Relaxed crystal structures

Zn6VO4(PO4)3 (P1), relaxed in r2SCAN:
{"group": "P1", "cell": {"a": 5.323, "b": 8.305, "c": 8.361, "alpha": 74.06, "beta": 71.95, "gamma": 89.96}, "sites": [["Zn", "1a", 0, 0, 0], ["Zn", "1a", 0.0181, 0.466, 0.6331], ["Zn", "1a", 0.3714, 0.9214, 0.2596], ["Zn", "1a", 0.5797, 0.5081, 0.9887], ["Zn", "1a", 0.9057, 0.9586, 0.627], ["Zn", "1a", 0.9702, 0.4393, 0.2464], ["V", "1a", 0.3995, 0.2421, 0.39], ["P", "1a", 0.1358, 0.6871, 0.8657], ["P", "1a", 0.5656, 0.1793, 0.8752], ["P", "1a", 0.8088, 0.7451, 0.3808], ["O", "1a", 0.0413, 0.8613, 0.2231], ["O", "1a", 0.0338, 0.8656, 0.8357], ["O", "1a", 0.1657, 0.6335, 0.7027], ["O", "1a", 0.2455, 0.0415, 0.4345], ["O", "1a", 0.2663, 0.3151, 0.5611], ["O", "1a", 0.2661, 0.1815, 0.9314], ["O", "1a", 0.3289, 0.3766, 0.2096], ["O", "1a", 0.3839, 0.6917, 0.9183], ["O", "1a", 0.5739, 0.7372, 0.3154], ["O", "1a", 0.6366, 0.0666, 0.0383], ["O", "1a", 0.6896, 0.1185, 0.7163], ["O", "1a", 0.6938, 0.3622, 0.8342], ["O", "1a", 0.7308, 0.2409, 0.3341], ["O", "1a", 0.7538, 0.8056, 0.5417], ["O", "1a", 0.9083, 0.5656, 0.4214], ["O", "1a", 0.9125, 0.5653, 0.0258]]}

Zn6VO4(PO4)3 (P1), relaxed in r2SCAN:
{"group": "P1", "cell": {"a": 7.587, "b": 8.482, "c": 5.094, "alpha": 90.65, "beta": 96.42, "gamma": 90.97}, "sites": [["Zn", "1a", 0.618, 0.142, 0.083], ["Zn", "1a", 0.3775, 0.8616, 0.9479], ["Zn", "1a", 0.8695, 0.6456, 0.4463], ["Zn", "1a", 0.1043, 0.3808, 0.6174], ["Zn", "1a", -0.0132, 0.0049, 0.5358], ["Zn", "1a", 0.4875, 0.507, 0.0212], ["V", "1a", 0.1835, 0.1969, 0.081], ["P", "1a", 0.7952, 0.8108, 0.9954], ["P", "1a", 0.2919, 0.6999, 0.4906], ["P", "1a", 0.6812, 0.3169, 0.5493], ["O", "1a", 0.0148, 0.1226, 0.8757], ["O", "1a", 0.9348, 0.8698, 0.2164], ["O", "1a", 0.4332, 0.6397, 0.7027], ["O", "1a", 0.5387, 0.3797, 0.3442], ["O", "1a", 0.1187, 0.1993, 0.3954], ["O", "1a", 0.8728, 0.8011, 0.7295], ["O", "1a", 0.3657, 0.7067, 0.2219], ["O", "1a", 0.6112, 0.3061, 0.8219], ["O", "1a", 0.2386, 0.3801, 0.9626], ["O", "1a", 0.7332, 0.6467, 0.0884], ["O", "1a", 0.2382, 0.8637, 0.5917], ["O", "1a", 0.737, 0.1539, 0.4469], ["O", "1a", 0.3624, 0.0769, 0.0792], ["O", "1a", 0.6367, 0.9231, 0.9606], ["O", "1a", 0.1272, 0.5876, 0.4596], ["O", "1a", 0.8456, 0.43, 0.5817]]}

Zn3(PO4)2 (P21/c), relaxed in r2SCAN:
{"group": "P2_1/n", "cell": {"a": 7.535, "b": 8.427, "c": 5.042, "beta": 95.49}, "sites": [["Zn", "4e", 0.6187, 0.1386, 0.0769], ["Zn", "2d", 0, 0, 0.5], ["P", "4e", 0.1955, 0.1911, 0.0323], ["O", "4e", 0.0497, 0.1314, 0.825], ["O", "4e", 0.1262, 0.1976, 0.3095], ["O", "4e", 0.2513, 0.3574, 0.9354], ["O", "4e", 0.3589, 0.0794, 0.0514]]}

BaZn2(PO4)2 (P21/c), relaxed in r2SCAN:
{"group": "P2_1/c", "cell": {"a": 8.594, "b": 9.773, "c": 9.141, "beta": 91.41}, "sites": [["Ba", "4e", 0.2466, 0.0843, 0.1041], ["Zn", "4e", 0.085, 0.6814, 0.0586], ["Zn", "4e", 0.4271, 0.0745, 0.7102], ["P", "4e", 0.0578, 0.0888, 0.742], ["P", "4e", 0.4528, 0.7029, 0.0734], ["O", "4e", 0.0058, 0.0513, 0.3076], ["O", "4e", 0.045, 0.6328, 0.6294], ["O", "4e", 0.0521, 0.1921, 0.6159], ["O", "4e", 0.226, 0.0799, 0.8042], ["O", "4e", 0.297, 0.6528, 0.0096], ["O", "4e", 0.4216, 0.1933, 0.5443], ["O", "4e", 0.4446, 0.6462, 0.6237], ["O", "4e", 0.4947, 0.1111, 0.2962]]}

CaZn2(PO4)2 (P-1), relaxed in r2SCAN:
{"group": "P-1", "cell": {"a": 4.963, "b": 8.411, "c": 8.955, "alpha": 113.74, "beta": 102.32, "gamma": 94.29}, "sites": [["Ca", "2i", 0.2236, 0.2319, 0.0552], ["Zn", "2i", 0.1631, 0.4213, 0.7156], ["Zn", "2i", 0.3795, 0.11, 0.4134], ["P", "2i", 0.1101, 0.7802, 0.6932], ["P", "2i", 0.3144, 0.7071, 0.1785], ["O", "2i", -0.0073, 0.6697, 0.1471], ["O", "2i", 0.0094, 0.3857, 0.293], ["O", "2i", 0.0405, 0.9395, 0.8299], ["O", "2i", 0.0588, 0.2259, 0.4792], ["O", "2i", 0.3793, 0.7539, 0.0425], ["O", "2i", 0.4243, 0.7876, 0.7025], ["O", "2i", 0.4352, 0.8674, 0.3556], ["O", "2i", 0.4365, 0.5495, 0.1948]]}
